Relaxed point defects in MgZn2Se3 (Cc)

Each is one defect in a periodic cell, named by the atoms that it adds and removes. Nearby atoms may have rearranged, and its site needn't be the most stable one. Unless it was free, the lattice is the bulk crystal's, which may come from another functional.

As in place of one Se atom (AsMg8Se23Zn16, charge +1), relaxed in r2SCAN:
48
Lattice="-5.8589 6.1195 6.6437 -5.8589 -6.1195 6.6437 8.2437 6.1195 6.6473" pbc="T T T"
Mg -1.154 -1.043 3.31
Zn -0.947 3.129 3.453
Se -2.317 1.132 4.039
Se 1.268 2.849 4.363
Mg -5.702 -5.014 6.623
Mg -2.543 0.918 6.587
Zn -2.268 4.952 6.6
Zn 4.727 5.086 6.653
Zn 1.172 2.899 6.789
Se 0.023 4.954 7.413
Se 7.054 5.182 7.414
Se -0.094 0.905 7.525
Se -3.583 3.064 7.458
Se 3.517 3.125 7.542
Se -6.138 -2.622 7.641
As -3.828 -1.552 7.599
Zn -3.537 3.07 9.91
Mg 0.052 5.102 9.939
Zn 3.602 7.267 9.922
Zn -6.984 1.012 9.978
Zn 0.018 0.951 9.983
Zn 3.607 3.087 9.992
Zn -3.441 7.058 9.958
Mg -3.539 -1.115 10.147
Se 2.353 1.115 10.732
Se -1.178 2.992 10.727
Se 2.502 5.196 10.681
Se -1.125 7.193 10.731
Se -8.092 -1.033 10.778
Se -4.678 1.077 10.769
Se -8.2 2.971 10.826
Se -4.603 5.075 10.824
Se 2.333 9.162 10.802
Se -1.088 -1.032 10.854
Zn -1.696 3.052 13.032
Zn 2.527 5.636 13.02
Mg -4.732 1.004 13.311
Zn -8.226 2.878 13.282
Zn -4.728 5.097 13.283
Mg -1.142 7.202 13.252
Zn 2.351 9.303 13.269
Se -9.202 0.81 14.146
Se -2.265 1.023 14.111
Se -5.906 3.12 14.138
Se -2.362 5.086 14.054
Se 1.244 7.296 14.149
Zn -5.845 3.095 16.593
Mg -2.285 5.103 16.615

As in place of one Se atom (AsMg8Se23Zn16, charge +3), loosely relaxed in r2SCAN:
48
Lattice="-5.8589 6.1195 6.6437 -5.8589 -6.1195 6.6437 8.2437 6.1195 6.6473" pbc="T T T"
Mg -1.236 -1.122 3.291
Se -2.316 1.038 4.092
As 2.669 2.618 4.382
Zn 4.73 5.235 6.498
Mg -2.439 1.027 6.629
Se 3.212 3.143 6.73
Zn -2.471 5.073 6.702
Zn 0.849 3.099 7.224
Se -3.596 -1.121 7.405
Se 6.956 4.951 7.419
Se -0.017 0.959 7.481
Se -3.602 3.099 7.515
Se -0.14 5.192 7.463
Zn -7.602 -3.009 9.745
Mg -3.199 -0.987 9.887
Zn 0.101 1.23 9.94
Zn -3.53 2.881 9.942
Zn -3.813 6.694 9.909
Zn -6.993 0.974 9.981
Mg -0.11 5.154 9.988
Zn 3.602 7.135 9.956
Zn 3.573 3.181 10.628
Se -0.841 -0.817 10.749
Se -4.672 0.892 10.746
Se 2.394 1.146 10.734
Se -1.054 7.56 10.732
Se -1.237 3.056 10.807
Se 2.344 5.21 10.834
Se 2.499 9.141 10.827
Se -8.127 -0.998 10.878
Se -8.195 2.933 10.923
Se -4.73 4.812 10.88
Mg 2.282 0.956 13.306
Mg -4.644 1.094 13.266
Zn -1.187 3.011 13.257
Zn -4.651 5.092 13.309
Zn 2.311 5.166 13.339
Mg -1.133 7.119 13.308
Zn 2.356 9.139 13.275
Zn -8.182 3.029 13.402
Se -2.342 5.037 14.037
Se -2.266 1 14.148
Se 1.141 3.129 14.078
Se -9.398 1.007 14.206
Se -5.864 3.153 14.152
Se 1.225 7.166 14.188
Zn -5.547 3.352 16.544
Mg -2.267 5.153 16.586

As in place of one Se atom (AsMg8Se23Zn16, charge +2, atomic moments summing to 0.6 μB), loosely relaxed in r2SCAN:
48
Lattice="-5.8589 6.1195 6.6437 -5.8589 -6.1195 6.6437 8.2437 6.1195 6.6473" pbc="T T T"
Zn -1.128 2.878 3.226
Mg -1.256 -1.173 3.519
Se -2.38 1.005 4.134
Se 1.141 3.039 4.181
Zn -2.247 5.149 6.374
Mg -2.307 1.275 6.656
Zn -5.825 3.037 6.672
Zn 1.165 3.093 6.682
Zn 4.726 5.118 6.726
Zn -2.193 -2.655 7.238
Se -0.022 5.126 7.389
Se -3.556 -0.789 7.519
Se 0.09 1.055 7.508
Se 3.5 3.129 7.486
Se -3.523 3.369 7.491
Se 7.034 4.945 7.592
Zn -6.959 0.804 9.849
Zn 3.381 2.981 9.918
Zn -3.454 3.14 9.95
Mg 0.02 5.042 9.946
Zn -0.051 0.98 9.96
Zn 3.545 7.097 9.982
Mg -3.517 -0.929 10.071
Zn 0.06 9.262 10.098
Se -8.086 -1.201 10.618
Zn -3.518 7.144 10.586
Se 2.296 0.941 10.678
Se -1.159 7.199 10.701
Se -4.732 1.196 10.755
Se -1.176 2.971 10.813
Se 2.445 5.051 10.803
Se -1.11 -1.011 10.905
Se -8.414 2.568 10.921
Se -4.661 5.08 10.881
Se 2.363 9.066 10.871
As -8.981 1.451 13.056
Mg 2.219 0.904 13.187
Zn 2.408 5.064 13.25
Mg -4.637 1.108 13.291
Zn -1.107 3.001 13.272
Mg -1.093 7.183 13.279
Zn -4.589 5.182 13.352
Se -2.253 5.034 14.008
Se 1.261 3.057 14.08
Se 1.319 7.109 14.088
Se -2.235 1.027 14.173
Se -5.737 3.222 14.273
Mg -2.296 4.973 16.534

As in place of one Se atom (AsMg16Se47Zn32, charge -1), relaxed in r2SCAN:
96
Lattice="4.6665 0 -13.2892 -14.1026 0 -0.0036 -7.0513 12.2391 -0.0018" pbc="T T T"
Mg -9.422 1.069 -13.284
Zn -5.925 3.022 -13.281
Zn -9.42 5.092 -13.286
Zn -2.381 5.107 -13.285
Zn -9.427 9.146 -13.286
Zn -2.377 9.156 -13.283
Zn -12.954 11.224 -13.292
Zn -5.894 11.231 -13.285
Se -0.053 5.032 -12.52
Se -7.085 5.056 -12.55
Se -10.622 11.148 -12.522
Se -3.566 11.164 -12.518
Se -7.006 0.989 -12.443
Se 0.026 1.01 -12.435
Se -10.658 3.144 -12.447
Se -3.599 3.141 -12.435
Se -10.539 7.126 -12.437
Se -3.49 7.137 -12.433
Se -14.163 9.247 -12.436
Se -7.11 9.265 -12.434
Zn -0.017 1.01 -9.957
Zn -3.565 3.084 -9.955
Mg -7.082 5.062 -9.978
Mg -0.027 5.06 -9.968
Zn -10.592 7.116 -9.957
Zn -3.533 7.134 -9.958
Zn -14.126 9.205 -9.957
Zn -7.07 9.214 -9.956
Mg -10.607 11.186 -9.969
Mg -3.539 11.213 -9.957
Zn -7.121 1.104 -9.936
Zn -10.485 3.091 -9.938
Se -4.729 1.066 -9.21
Se 2.293 1.09 -9.213
Se -8.261 7.224 -9.205
Se -1.208 7.192 -9.197
As -8.259 3.012 -9.139
Se -1.241 2.977 -9.109
Se -11.728 5.108 -9.122
Se -4.644 5.125 -9.111
Se -11.807 9.092 -9.112
Se -4.749 9.107 -9.113
Se -15.223 11.21 -9.118
Se -8.19 11.228 -9.109
Zn -8.251 3.025 -6.775
Mg -11.746 1.049 -6.677
Mg -4.734 1.066 -6.668
Zn -11.744 5.109 -6.667
Mg -8.255 7.137 -6.66
Mg -15.294 7.162 -6.654
Zn -15.298 11.233 -6.66
Zn -1.181 3.026 -6.64
Zn -4.715 5.09 -6.645
Zn -4.718 9.148 -6.642
Zn -11.767 9.155 -6.642
Zn -8.233 11.227 -6.643
Se -9.44 5.029 -5.856
Se -2.378 5.032 -5.873
Se -12.961 11.16 -5.877
Se -5.904 11.16 -5.876
Se -9.35 1.005 -5.776
Se -2.308 1.008 -5.787
Se -12.967 3.136 -5.799
Se -5.935 3.142 -5.781
Se -12.878 7.131 -5.791
Se -5.831 7.127 -5.788
Se -16.502 9.248 -5.793
Se -9.444 9.252 -5.798
Zn -9.406 1.006 -3.335
Zn -2.343 1.014 -3.32
Zn -12.926 3.091 -3.331
Zn -5.88 3.09 -3.339
Mg -9.42 5.069 -3.329
Mg -2.358 5.061 -3.328
Zn -12.922 7.132 -3.327
Zn -5.878 7.127 -3.322
Zn -16.457 9.203 -3.328
Zn -9.401 9.213 -3.334
Mg -12.939 11.196 -3.332
Mg -5.881 11.194 -3.329
Se -0.017 1.085 -2.55
Se -10.594 7.214 -2.559
Se -3.546 7.195 -2.552
Se -7.076 1.085 -2.548
Se -10.616 2.974 -2.468
Se -3.569 2.975 -2.471
Se -14.043 5.111 -2.474
Se -7 5.108 -2.463
Se -14.139 9.099 -2.471
Se -7.088 9.101 -2.469
Se -17.569 11.215 -2.47
Se -10.519 11.229 -2.468
Mg -7.06 1.05 -0.001
Zn -3.513 3.028 -0.001
Mg -17.624 7.159 -0.004
Mg -10.572 7.179 -0.014

As in place of one Se atom (AsMg16Se47Zn32, atomic moments summing to 0.5 μB), relaxed in r2SCAN:
96
Lattice="4.6665 0 -13.2892 -14.1026 0 -0.0036 -7.0513 12.2391 -0.0018" pbc="T T T"
Zn -5.906 3 -13.284
Zn -9.448 5.109 -13.289
Zn -2.383 5.111 -13.28
Mg -5.933 7.143 -13.273
Zn -9.425 9.145 -13.285
Zn -2.384 9.145 -13.282
Zn -5.9 11.224 -13.281
Se -7.008 0.973 -12.469
Se -10.666 3.14 -12.465
Se -7.124 4.993 -12.493
Se -0.057 5.03 -12.519
Se -10.625 11.144 -12.531
Se -3.573 11.149 -12.514
Se 0.019 1.003 -12.431
Se -3.594 3.138 -12.431
Se -10.551 7.133 -12.428
Se -3.513 7.126 -12.426
Se -14.168 9.25 -12.448
Se -7.114 9.249 -12.422
Zn -7.039 1.039 -10.005
Zn -0.012 1.009 -9.964
Zn -10.568 3.138 -10.001
Zn -3.547 3.067 -9.961
Mg -7.069 5.111 -9.96
Mg -0.048 5.069 -9.971
Zn -10.62 7.129 -9.961
Zn -3.554 7.125 -9.961
Zn -14.129 9.209 -9.975
Zn -7.066 9.205 -9.954
Mg -10.585 11.169 -9.982
Mg -3.548 11.194 -9.966
Se -4.711 1.052 -9.209
Se 2.318 1.099 -9.215
Se -8.286 7.199 -9.177
Se -1.229 7.205 -9.197
As -8.353 2.838 -9.09
Se -1.232 2.972 -9.107
Se -11.741 5.118 -9.115
Se -4.671 5.085 -9.095
Se -11.816 9.099 -9.11
Se -4.755 9.093 -9.109
Se -15.227 11.232 -9.119
Se -8.175 11.22 -9.102
Mg -11.747 1.06 -6.671
Mg -4.717 1.051 -6.658
Zn -8.196 3.091 -6.698
Zn -11.745 5.107 -6.65
Mg -15.282 7.174 -6.652
Zn -1.174 3.024 -6.635
Zn -4.69 5.105 -6.624
Mg -8.243 7.176 -6.622
Zn -11.76 9.151 -6.636
Zn -4.705 9.151 -6.636
Zn -15.276 11.235 -6.647
Zn -8.218 11.228 -6.634
Se -2.361 5.039 -5.874
Se -9.427 5.05 -5.852
Se -12.951 11.158 -5.872
Se -5.886 11.166 -5.88
Se -9.33 1.034 -5.81
Se -2.297 1.008 -5.784
Se -12.961 3.139 -5.793
Se -5.906 3.146 -5.773
Se -12.869 7.13 -5.784
Se -5.817 7.134 -5.781
Se -16.489 9.265 -5.8
Se -9.445 9.269 -5.779
Zn -9.395 1.021 -3.347
Zn -2.344 1.011 -3.316
Zn -12.923 3.088 -3.32
Zn -5.875 3.09 -3.313
Mg -9.41 5.078 -3.313
Mg -2.351 5.071 -3.325
Zn -12.918 7.133 -3.318
Zn -5.87 7.129 -3.314
Zn -16.445 9.209 -3.329
Zn -9.403 9.208 -3.308
Mg -12.935 11.193 -3.325
Mg -5.882 11.19 -3.333
Se -7.075 1.085 -2.552
Se -0.015 1.081 -2.553
Se -3.539 7.205 -2.554
Se -10.61 2.98 -2.468
Se -3.563 2.98 -2.47
Se -14.036 5.109 -2.465
Se -6.992 5.11 -2.456
Se -10.599 7.204 -2.529
Se -14.136 9.099 -2.467
Se -7.086 9.098 -2.465
Se -17.561 11.227 -2.501
Se -10.519 11.227 -2.458
Mg -14.105 1.045 -0.005
Mg -7.063 1.044 -0.006
Zn -3.539 3.024 -0.005
Mg -17.632 7.157 -0.01
Zn -17.611 11.209 -0.039

Tl in place of one Zn atom (Mg8Se24TlZn15, charge +1), relaxed in r2SCAN:
48
Lattice="-5.8589 6.1195 6.6437 -5.8589 -6.1195 6.6437 8.2437 6.1195 6.6473" pbc="T T T"
Mg -1.124 -1.111 3.291
Se -2.454 0.911 4.163
Se 1.311 2.994 4.26
Zn -5.836 -0.941 6.622
Zn 4.727 5.114 6.647
Mg -2.345 1.035 6.725
Zn 1.204 3.04 6.749
Zn -2.34 5.137 6.743
Se -3.547 -1.093 7.443
Se 7.054 5.04 7.41
Se -0.001 5.055 7.417
Se 0.08 1.012 7.505
Se -3.55 3.148 7.49
Se 3.529 3.153 7.514
Zn -6.982 1.106 9.944
Zn 3.471 7.131 9.94
Tl -7.054 -3.013 9.995
Mg -3.46 -0.982 9.974
Zn 0.02 1.029 9.969
Zn -3.508 3.108 9.956
Zn 3.553 3.114 9.969
Mg 0.009 5.084 9.963
Zn -3.445 7.095 9.975
Se -4.69 1.11 10.747
Se 2.343 1.123 10.724
Se -1.142 7.222 10.745
Se -1.066 -0.994 10.833
Se -8.25 2.999 10.845
Se -1.201 2.993 10.79
Se -4.604 5.121 10.83
Se 2.416 5.112 10.82
Se 2.345 9.115 10.817
Se -8.237 -0.816 10.894
Zn -1.231 3.033 13.236
Mg 2.406 1.009 13.251
Mg -4.677 1.069 13.293
Zn -8.182 3.048 13.312
Zn -4.662 5.112 13.293
Mg -1.146 7.181 13.286
Zn 2.383 9.16 13.28
Se 1.155 3.148 13.97
Se -2.334 5.05 14.048
Se -2.258 1.011 14.139
Se -5.875 3.157 14.147
Se 1.267 7.153 14.147
Se -9.316 1.046 14.17
Zn -5.834 3.112 16.608
Mg -2.392 5.105 16.578

Tl in place of one Zn atom (Mg8Se24TlZn15, charge -1), relaxed in r2SCAN:
48
Lattice="-5.8589 6.1195 6.6437 -5.8589 -6.1195 6.6437 8.2437 6.1195 6.6473" pbc="T T T"
Mg -1.2 -0.863 3.323
Se -2.284 1.298 4.04
Se 1.625 2.879 4.477
Mg -2.377 1.054 6.551
Zn -2.381 -3.067 6.728
Zn 4.731 5.109 6.65
Zn 1.265 2.974 6.825
Zn -2.422 5.146 6.81
Se -0.04 4.977 7.433
Se 7.06 5.037 7.415
Se -3.58 -1.052 7.452
Se 0.022 0.966 7.493
Se -3.616 3.106 7.493
Se 3.601 3.141 7.606
Tl -6.584 -2.252 9.672
Zn -0.023 1.021 9.948
Zn -3.648 3.02 9.934
Zn 3.677 7.206 9.944
Mg -3.466 -1.094 10.023
Zn 3.627 3.111 10.046
Mg 0.107 4.964 9.971
Zn 0.019 9.152 10.007
Zn -7.142 1.09 10.072
Zn -3.366 7.03 10.116
Se 2.309 1.115 10.614
Se -1.321 2.959 10.682
Se 2.529 5.181 10.747
Se -1.038 -1.021 10.834
Se -4.769 1.011 10.776
Se -4.647 5.067 10.837
Se -1.02 7.078 10.785
Se 2.324 9.083 10.838
Se -8.192 3.148 10.906
Se -8.53 -0.63 11.086
Zn -1.251 2.983 13.125
Mg 2.441 0.971 13.152
Zn 2.348 5.093 13.191
Mg -4.724 0.996 13.322
Zn -4.703 5.071 13.298
Mg -1.159 7.145 13.32
Zn 2.316 9.106 13.312
Se 1.094 3.047 13.581
Se -2.361 4.989 14.019
Se -2.292 1 14.11
Se -5.904 3.106 14.183
Se 1.238 7.081 14.214
Se -9.357 1.068 14.31
Mg -2.441 5.068 16.559

Tl in place of one Zn atom (Mg8Se24TlZn15, atomic moments summing to 0.7 μB), relaxed in r2SCAN:
48
Lattice="-5.8589 6.1195 6.6437 -5.8589 -6.1195 6.6437 8.2437 6.1195 6.6473" pbc="T T T"
Mg -1.156 -1.045 3.306
Se -2.477 0.922 4.174
Se 1.493 2.99 4.362
Zn -2.352 -3.068 6.697
Mg -2.376 1.022 6.692
Zn 4.737 5.121 6.655
Zn -2.374 5.155 6.734
Zn 1.239 3.03 6.775
Se -0.019 5.038 7.408
Se 7.07 5.05 7.41
Se -3.583 -1.093 7.474
Se 0.06 1.008 7.494
Se -3.571 3.145 7.483
Se 3.566 3.158 7.56
Tl -6.947 -2.95 9.938
Zn -3.576 3.096 9.936
Mg 0.026 5.034 9.949
Zn 3.512 7.138 9.93
Mg -3.441 -0.997 10.007
Zn 0.017 1.043 9.956
Zn -7.043 1.079 9.986
Zn 3.595 3.115 10.011
Zn -3.396 7.107 10.041
Se 2.341 1.117 10.683
Se -1.264 2.982 10.739
Se -1.033 -0.985 10.838
Se -4.721 1.086 10.75
Se -4.615 5.129 10.827
Se 2.428 5.123 10.778
Se -1.073 7.175 10.762
Se 2.344 9.111 10.811
Se -8.327 -0.757 10.944
Se -8.218 3.036 10.877
Mg 2.413 1.023 13.217
Zn -1.229 3.032 13.185
Zn 2.376 5.155 13.229
Mg -4.694 1.054 13.295
Zn -4.673 5.109 13.289
Mg -1.139 7.177 13.302
Zn 2.365 9.149 13.277
Se 1.127 3.137 13.797
Se -2.341 5.039 14.031
Se -2.27 1.02 14.117
Se -9.334 1.055 14.232
Se -5.887 3.151 14.157
Se 1.268 7.138 14.169
Zn -5.828 3.098 16.621
Mg -2.387 5.097 16.566

Cu in place of one Zn atom (CuMg8Se24Zn15, atomic moments summing to 0.8 μB), relaxed in r2SCAN:
48
Lattice="-5.8589 6.1195 6.6437 -5.8589 -6.1195 6.6437 8.2437 6.1195 6.6473" pbc="T T T"
Mg -1.181 -1.028 3.326
Se -2.358 1.113 4.054
Se 1.138 2.985 4.118
Mg -2.342 1.065 6.605
Zn -5.858 3.038 6.648
Zn 1.171 3.028 6.602
Zn -2.332 5.113 6.611
Zn 4.725 5.114 6.646
Mg -5.862 -5.062 6.662
Zn -5.852 -1.004 6.662
Se -3.516 -1.069 7.403
Se 0.001 5.036 7.398
Se 7.051 5.04 7.42
Se 0.072 1.017 7.489
Se 3.49 3.149 7.479
Se -3.535 3.151 7.499
Cu -7.03 -3.024 9.979
Mg -3.511 -1.037 9.955
Zn -7.039 1.016 9.98
Zn 0.022 1.027 9.965
Zn -3.507 3.105 9.978
Zn 3.536 3.102 9.96
Mg 0.011 5.075 9.953
Zn 3.557 7.138 10.001
Zn -3.484 7.154 9.97
Se -4.695 1.099 10.735
Se -1.155 7.213 10.736
Se -8.13 -1.014 10.789
Se -1.092 -0.994 10.82
Se 2.345 1.105 10.751
Se -8.25 2.995 10.811
Se -1.181 2.988 10.849
Se -4.611 5.127 10.821
Se 2.419 5.109 10.833
Se 2.334 9.113 10.825
Mg -4.668 1.059 13.283
Zn -8.199 3.036 13.28
Zn -1.137 3.037 13.342
Zn -4.66 5.111 13.288
Mg -1.142 7.177 13.285
Se -9.297 1.013 14.134
Se -5.877 3.149 14.138
Se -2.333 5.05 14.073
Se -2.256 1.01 14.162
Se 1.188 3.159 14.202
Se 1.271 7.142 14.15
Zn -5.84 3.108 16.609
Mg -2.307 5.089 16.629

Cu in place of one Zn atom (CuMg16Se48Zn31, charge -1), relaxed in r2SCAN:
96
Lattice="4.6665 0 -13.2892 -14.1026 0 -0.0036 -7.0513 12.2391 -0.0018" pbc="T T T"
Mg -9.456 1.086 -13.277
Mg -2.377 1.054 -13.285
Zn -5.915 3.032 -13.281
Zn 1.194 3.031 -13.283
Zn -9.457 5.061 -13.282
Zn -2.368 5.108 -13.28
Mg -12.952 7.157 -13.285
Mg -5.919 7.164 -13.285
Zn -9.433 9.148 -13.283
Zn -2.38 9.152 -13.279
Zn -12.956 11.232 -13.281
Zn -5.896 11.236 -13.279
Se -7.106 5.037 -12.521
Se -0.048 5.031 -12.517
Se -10.622 11.159 -12.521
Se -3.566 11.155 -12.519
Se -7.021 1.01 -12.429
Se 0.033 1.016 -12.433
Se -10.648 3.142 -12.412
Se -3.593 3.143 -12.432
Se -10.536 7.132 -12.433
Se -3.497 7.13 -12.43
Se -14.163 9.253 -12.436
Se -7.114 9.265 -12.433
Cu -10.602 3.083 -9.98
Zn -3.537 3.092 -9.955
Mg -7.111 5.034 -9.961
Mg 0.024 5.065 -9.956
Zn -3.542 7.13 -9.957
Zn -14.129 9.213 -9.957
Zn -7.073 9.207 -9.956
Mg -10.605 11.191 -9.969
Mg -3.571 11.228 -9.957
Zn 0.029 1.002 -9.949
Zn -7.08 1.061 -9.943
Zn -10.615 7.1 -9.95
Se -4.729 1.084 -9.199
Se 2.321 1.103 -9.215
Se -8.264 7.204 -9.204
Se -1.213 7.197 -9.202
Se -8.317 2.974 -9.123
Se -1.225 2.978 -9.115
Se -11.686 5.086 -9.126
Se -4.67 5.11 -9.116
Se -11.811 9.109 -9.114
Se -4.752 9.1 -9.113
Se -15.237 11.233 -9.114
Se -8.194 11.221 -9.108
Mg -11.771 1.054 -6.704
Mg -4.718 1.056 -6.653
Zn -8.231 3.03 -6.698
Zn -11.76 5.122 -6.702
Mg -15.289 7.168 -6.658
Mg -8.254 7.156 -6.659
Zn -1.173 3.029 -6.649
Zn -4.706 5.108 -6.649
Zn -11.77 9.156 -6.647
Zn -4.717 9.152 -6.644
Zn -15.296 11.236 -6.649
Zn -8.229 11.225 -6.645
Se -9.434 5.029 -5.878
Se -2.377 5.036 -5.877
Se -12.961 11.163 -5.875
Se -5.904 11.156 -5.87
Se -9.358 1.018 -5.788
Se -2.3 1.012 -5.789
Se -12.965 3.146 -5.798
Se -5.918 3.145 -5.786
Se -12.878 7.143 -5.782
Se -5.832 7.131 -5.788
Se -16.5 9.255 -5.791
Se -9.448 9.257 -5.789
Zn -9.399 1.013 -3.328
Zn -2.338 1.016 -3.32
Zn -12.93 3.092 -3.335
Zn -5.873 3.092 -3.323
Mg -9.415 5.071 -3.34
Mg -2.354 5.068 -3.328
Zn -12.923 7.132 -3.321
Zn -5.873 7.128 -3.32
Zn -16.454 9.209 -3.32
Zn -9.403 9.21 -3.319
Mg -12.934 11.2 -3.329
Mg -5.885 11.195 -3.326
Se -7.073 1.089 -2.546
Se -0.013 1.084 -2.547
Se -10.613 2.98 -2.467
Se -3.563 2.978 -2.477
Se -14.04 5.114 -2.474
Se -6.999 5.109 -2.463
Se -10.594 7.208 -2.547
Se -3.545 7.203 -2.549
Se -14.135 9.107 -2.47
Se -7.085 9.097 -2.465
Se -17.57 11.226 -2.463
Se -10.517 11.23 -2.465

Na in place of one Mg atom (Mg7NaSe24Zn16, charge +1), relaxed in r2SCAN:
48
Lattice="-5.8589 6.1195 6.6437 -5.8589 -6.1195 6.6437 8.2437 6.1195 6.6473" pbc="T T T"
Mg -1.033 -0.876 3.195
Se -2.341 1.11 4.077
Se 1.178 2.985 4.259
Zn -2.362 5.143 6.493
Mg -2.42 1.052 6.595
Zn -5.849 -1.061 6.671
Zn -5.866 3.028 6.667
Zn 1.109 3.121 6.739
Zn 4.717 4.945 6.912
Se -3.498 -1.121 7.408
Se 7.067 5.003 7.372
Se -0.076 5.117 7.447
Se 0.024 1.007 7.472
Se -3.518 3.19 7.484
Se 3.423 3.033 7.642
Zn -0.664 0.991 9.722
Zn -6.972 -3.093 9.869
Mg -3.473 -1.102 9.945
Zn -6.885 1.042 9.93
Zn -3.446 3.105 9.938
Mg 0.121 5.048 9.975
Zn 3.573 7.125 9.97
Zn 3.833 3.153 10.099
Zn -3.409 7.135 10.621
Se -7.904 -1.041 10.738
Se -4.565 1.078 10.724
Se -7.934 3.112 10.718
Se 2.519 5.082 10.844
Se -1.057 7.2 10.804
Se 2.396 9.105 10.828
Se -1.072 -1.051 10.914
Se -1.142 3.018 10.913
Se -4.553 5.084 10.897
Se 3.175 1.1 11.351
Na 0.638 1.024 12.43
Zn -8.206 3.032 13.125
Mg -4.621 1.042 13.268
Se -9.668 1.04 13.421
Zn -4.736 5.011 13.375
Mg -1.082 7.16 13.383
Zn -1.148 3.168 13.55
Se 1.201 3.12 14.122
Se 1.334 7.109 14.137
Se -2.224 1 14.156
Se -5.94 3.056 14.168
Se -2.422 5.118 14.193
Zn -5.755 3.117 16.615
Mg -2.097 5.013 16.734

Na in place of one Mg atom (Mg15NaSe48Zn32, charge -1), relaxed in r2SCAN:
96
Lattice="4.6665 0 -13.2892 -14.1026 0 -0.0036 -7.0513 12.2391 -0.0018" pbc="T T T"
Mg -2.371 1.044 -13.286
Zn -5.886 3.001 -13.262
Zn 1.157 3.052 -13.272
Zn -9.446 5.105 -13.272
Zn -2.372 5.096 -13.285
Mg -12.965 7.178 -13.288
Mg -5.913 7.152 -13.286
Zn -9.424 9.144 -13.283
Zn -2.411 9.135 -13.27
Zn -12.924 11.238 -13.255
Zn -5.885 11.196 -13.281
Se -7.099 5.024 -12.522
Se -0.062 5.057 -12.52
Se -3.634 11.033 -12.469
Se -10.587 11.146 -12.513
Se -6.896 1 -12.385
Se 0.045 1.006 -12.443
Se -3.562 3.136 -12.429
Se -10.704 3.25 -12.391
Se -3.499 7.089 -12.433
Se -10.55 7.157 -12.435
Se -7.128 9.233 -12.437
Se -14.173 9.26 -12.438
Zn -7.026 1.02 -9.974
Zn 0.005 1.017 -9.984
Zn -10.615 3.125 -9.982
Zn -3.531 3.091 -9.964
Mg -7.084 5.058 -9.977
Mg -0.018 5.087 -9.977
Zn -3.54 7.131 -9.975
Zn -10.59 7.15 -9.977
Zn -14.133 9.228 -9.975
Zn -7.066 9.205 -9.976
Mg -10.593 11.199 -9.969
Mg -3.561 11.177 -9.975
Se -4.706 1.09 -9.163
Se 2.324 1.091 -9.194
Se -8.261 7.2 -9.195
Se -1.213 7.212 -9.189
Se -8.287 2.974 -9.11
Se -1.213 2.987 -9.122
Se -11.715 5.149 -9.094
Se -4.661 5.106 -9.109
Se -11.812 9.112 -9.112
Se -4.759 9.078 -9.099
Se -15.237 11.243 -9.106
Se -8.172 11.231 -9.12
Mg -11.776 1.048 -6.653
Zn -8.253 3.027 -6.651
Zn -1.177 3.027 -6.653
Zn -8.221 11.225 -6.653
Mg -4.726 1.047 -6.635
Zn -11.754 5.127 -6.647
Zn -4.706 5.09 -6.645
Mg -15.293 7.165 -6.645
Mg -8.24 7.166 -6.648
Zn -4.715 9.128 -6.645
Zn -11.762 9.156 -6.644
Zn -15.293 11.219 -6.649
Se -9.429 5.041 -5.865
Se -2.378 5.03 -5.869
Se -5.892 11.135 -5.889
Se -12.965 11.154 -5.866
Se -9.357 1.006 -5.779
Se -2.309 1.009 -5.826
Se -5.938 3.136 -5.784
Se -12.962 3.163 -5.821
Se -12.875 7.143 -5.78
Se -5.823 7.111 -5.782
Se -16.504 9.25 -5.784
Se -9.445 9.259 -5.791
Zn -2.321 1.02 -3.353
Zn -9.414 1.02 -3.306
Zn -12.948 3.075 -3.345
Zn -5.873 3.091 -3.313
Mg -9.417 5.064 -3.315
Mg -2.351 5.062 -3.313
Zn -12.925 7.133 -3.31
Zn -5.877 7.137 -3.313
Zn -16.46 9.218 -3.31
Zn -9.398 9.222 -3.314
Mg -12.931 11.193 -3.316
Mg -5.885 11.201 -3.334
Se -0.014 1.08 -2.695
Se -10.592 7.209 -2.551
Se -7.077 1.086 -2.55
Se -10.624 2.984 -2.46
Se -3.566 2.975 -2.467
Se -14.036 5.115 -2.463
Se -6.995 5.108 -2.464
Se -3.543 7.2 -2.55
Se -14.141 9.102 -2.464
Se -7.084 9.097 -2.464
Se -17.567 11.227 -2.452
Se -10.516 11.238 -2.472
Na -14.104 1.046 -0.008

Sb in place of one Se atom (Mg8SbSe23Zn16, charge +1, atomic moments summing to 1.1 μB), relaxed in r2SCAN:
48
Lattice="-5.8589 6.1195 6.6437 -5.8589 -6.1195 6.6437 8.2437 6.1195 6.6473" pbc="T T T"
Mg -1.163 -1.048 3.296
Se -2.345 1.08 4.046
Se 1.149 3.026 4.174
Zn -2.316 -2.866 6.624
Mg -2.285 1.059 6.581
Zn -2.33 4.905 6.594
Zn 4.72 5.105 6.635
Zn 1.207 3.042 6.657
Se -3.545 -0.967 7.415
Se -0.006 5.03 7.398
Se 7.059 4.983 7.402
Se 0.108 1.015 7.469
Se -3.562 3.039 7.498
Se 3.517 3.148 7.482
Zn -7.021 -3.048 9.933
Zn 0.039 1.011 9.928
Mg 0.03 5.049 9.945
Zn 3.567 7.129 9.939
Mg -3.478 -1.009 9.954
Zn -7.011 1.006 9.967
Zn -3.475 3.053 9.962
Zn 3.561 3.122 9.953
Zn -3.498 7.144 10.242
Se -4.699 1.088 10.743
Se 2.391 1.079 10.657
Se -1.134 7.211 10.721
Se -8.126 -1.033 10.787
Se -1.069 -0.993 10.815
Se -8.234 2.982 10.808
Se -1.165 2.966 10.803
Se -4.607 5.075 10.815
Se 2.441 5.121 10.798
Se 2.346 9.083 10.798
Mg 2.098 1.035 13.144
Zn 2.394 5.132 13.25
Mg -4.67 1.049 13.277
Zn -1.156 3.027 13.268
Zn -4.641 5.113 13.295
Mg -1.143 7.169 13.295
Zn 2.387 9.095 13.256
Se -2.32 5.028 14.035
Sb -9.194 1.014 14.133
Se -2.246 1.006 14.122
Se -5.864 3.157 14.135
Se 1.177 3.169 14.119
Se 1.258 7.117 14.146
Zn -5.822 3.126 16.603
Mg -2.295 5.036 16.582
